Relaxed surfaces of FeAsTe (P21212)

Miller indices refer to the conventional cell with roughly a = 5.2 Å, b = 6.1 Å, c = 6.8 Å. A slab's termination, or an adsorbate's site, needn't be the most stable one. Unless it was free, the lattice is the bulk crystal's, which may come from another functional.

A (001) slab (8 As, 8 Fe and 8 Te atoms), relaxed in r2SCAN:
24
Lattice="5.2356 0 0 0 6.1054 0 0 0 25.8993" pbc="T T F"
Te 3.72 0.942 6.979
Te 1.516 5.163 6.979
Fe 2.618 3.053 7.582
As 0.939 2.196 8.833
As 4.297 3.909 8.833
Fe 0 0 8.933
Fe 2.618 3.053 10.205
As 3.582 0.818 10.313
As 1.653 5.288 10.313
Fe 0 0 11.839
Te 1.166 2.215 12.055
Te 4.07 3.89 12.055
Te 3.783 0.837 13.845
Te 1.452 5.268 13.845
Fe 2.618 3.053 14.06
As 0.964 2.235 15.586
As 4.271 3.87 15.586
Fe 0 0 15.694
Fe 2.618 3.053 16.966
As 3.557 0.856 17.066
As 1.679 5.249 17.066
Fe 0 0 18.317
Te 1.102 2.11 18.92
Te 4.134 3.995 18.92

A (010) slab (8 As, 8 Fe and 8 Te atoms), relaxed in r2SCAN:
24
Lattice="5.2356 0 0 0 6.726 0 0 0 25.0824" pbc="T T F"
Te 1.29 2.524 6.979
As 1.665 5.9 7.198
Fe 0.081 0.539 8.103
Fe 0.053 4.536 8.092
Te 3.747 2.487 8.64
As 3.617 5.961 8.867
As 0.96 0.806 10.197
Te 1.177 4.256 10.198
Fe 2.615 2.28 10.984
Fe 2.614 6.14 11.036
As 4.28 0.787 11.828
Te 4.076 4.255 11.857
Te 1.458 2.471 13.226
As 1.662 5.939 13.254
Fe 5.232 0.586 14.046
Fe 5.233 4.446 14.099
Te 3.795 2.47 14.884
As 3.578 5.92 14.885
As 1 0.765 16.215
Te 1.129 4.239 16.442
Fe 2.671 2.19 16.991
Fe 2.699 6.187 16.979
As 4.283 0.826 17.885
Te 3.908 4.202 18.104

A (120) slab (32 As, 32 Fe and 32 Te atoms), relaxed in r2SCAN:
96
Lattice="6.726 0 0 0 24.2421 0 0 0 24.8086" pbc="T T F"
Fe 0.629 0.712 7.456
Te 4.261 22.541 7.729
As 5.786 4.394 8.129
Te 4.252 19.42 8.108
As 0.865 22.81 8.053
Te 2.443 4.508 8.16
Te 4.194 7.409 8.171
As 5.891 16.31 8.185
Te 2.481 16.577 8.171
Te 4.167 10.594 8.263
Te 2.542 1.644 8.511
Fe 2.223 21.059 8.466
As 0.718 7.262 8.638
Fe 2.146 9.016 8.629
Te 2.11 13.752 8.557
As 0.767 19.337 8.646
Fe 6.163 21.101 8.554
Fe 6.135 9.037 8.67
As 5.969 1.81 8.777
As 0.765 10.812 8.777
As 6.177 13.807 8.792
Fe 5.881 23.85 9.2
Fe 0.503 5.24 9.715
Fe 4.457 17.328 9.733
Fe 0.555 17.358 9.731
Fe 4.406 5.255 9.758
As 5.871 20.839 10.837
As 5.873 8.738 10.916
Te 2.484 21.067 10.888
Fe 2.219 1.465 11.05
Te 2.454 8.921 11.014
Te 4.222 11.899 10.964
As 0.675 23.859 11.041
Te 4.208 23.998 11.009
Fe 6.096 1.468 11.123
Te 4.206 3.143 11.089
As 0.757 11.737 11.097
Fe 2.235 13.594 11.087
Fe 6.133 13.555 11.124
Te 4.245 15.234 11.068
As 0.749 3.307 11.202
Te 2.43 6.066 11.218
As 0.758 15.432 11.232
Te 2.49 18.19 11.188
As 5.865 6.243 11.314
As 5.879 18.354 11.29
Fe 0.567 21.902 12.343
Fe 4.411 9.777 12.411
Fe 4.411 21.883 12.398
Fe 0.567 9.758 12.466
As 5.865 1.175 13.494
As 5.879 13.306 13.519
Te 2.43 1.352 13.591
As 0.749 4.111 13.606
Te 2.49 13.47 13.62
As 0.758 16.229 13.577
Te 4.206 4.275 13.719
Fe 6.096 5.95 13.685
Te 4.245 16.426 13.741
Fe 2.235 18.066 13.722
Fe 6.133 18.105 13.685
As 0.757 19.923 13.711
Fe 2.219 5.953 13.759
Te 4.208 7.662 13.8
As 0.675 7.801 13.768
Te 4.222 19.761 13.845
Te 2.454 22.739 13.795
Te 2.484 10.593 13.921
As 5.873 22.922 13.892
As 5.871 10.822 13.971
Fe 0.503 2.178 15.094
Fe 4.406 2.163 15.05
Fe 0.555 14.302 15.077
Fe 4.457 14.333 15.075
Fe 5.881 7.81 15.608
As 5.969 5.608 16.032
As 6.177 17.853 16.016
As 0.765 20.848 16.032
Fe 6.135 22.623 16.139
As 0.718 0.156 16.17
As 0.767 12.323 16.163
Fe 2.146 22.644 16.18
Te 2.542 5.774 16.298
Fe 2.223 10.601 16.343
Fe 6.163 10.559 16.255
Te 2.11 17.908 16.252
Te 4.167 21.066 16.546
Te 4.194 0.009 16.638
Te 2.443 2.91 16.649
Te 2.481 15.083 16.638
As 5.891 15.35 16.624
As 5.786 3.024 16.68
Te 4.252 12.24 16.701
As 0.865 8.85 16.756
Te 4.261 9.119 17.079
Fe 0.629 6.706 17.353

A (110) slab (12 As, 12 Fe and 12 Te atoms), relaxed in r2SCAN:
36
Lattice="6.726 0 0 0 8.0428 0 0 0 25.8186" pbc="T T F"
As 5.85 7.241 7.19
Te 2.472 6.547 7.315
Te 4.275 1.932 8.07
As 0.832 1.675 8.533
Fe 0.57 7.447 8.899
Fe 4.488 7.413 8.931
Fe 2.211 3.442 9.007
Fe 6.181 3.316 9.086
Te 4.27 4.949 9.417
As 0.759 5.126 9.691
Te 2.505 7.748 10.562
As 5.923 7.859 10.737
As 5.922 2.304 11.131
Te 2.483 2.477 11.265
As 0.776 5.11 12.208
Te 4.273 5.238 12.336
Fe 0.6 2.795 12.909
Fe 4.443 2.795 12.909
Fe 2.28 6.816 12.909
Fe 6.14 6.816 12.909
Te 4.273 0.351 13.483
As 0.776 0.48 13.611
Te 2.483 3.113 14.554
As 5.922 3.286 14.687
As 5.923 5.773 15.081
Te 2.505 5.885 15.257
As 0.759 0.464 16.128
Te 4.27 0.64 16.401
Fe 6.181 2.274 16.732
Fe 2.211 2.148 16.811
Fe 0.57 6.186 16.92
Fe 4.488 6.219 16.887
As 0.832 3.915 17.286
Te 4.275 3.658 17.748
Te 2.472 7.086 18.503
As 5.85 6.392 18.629
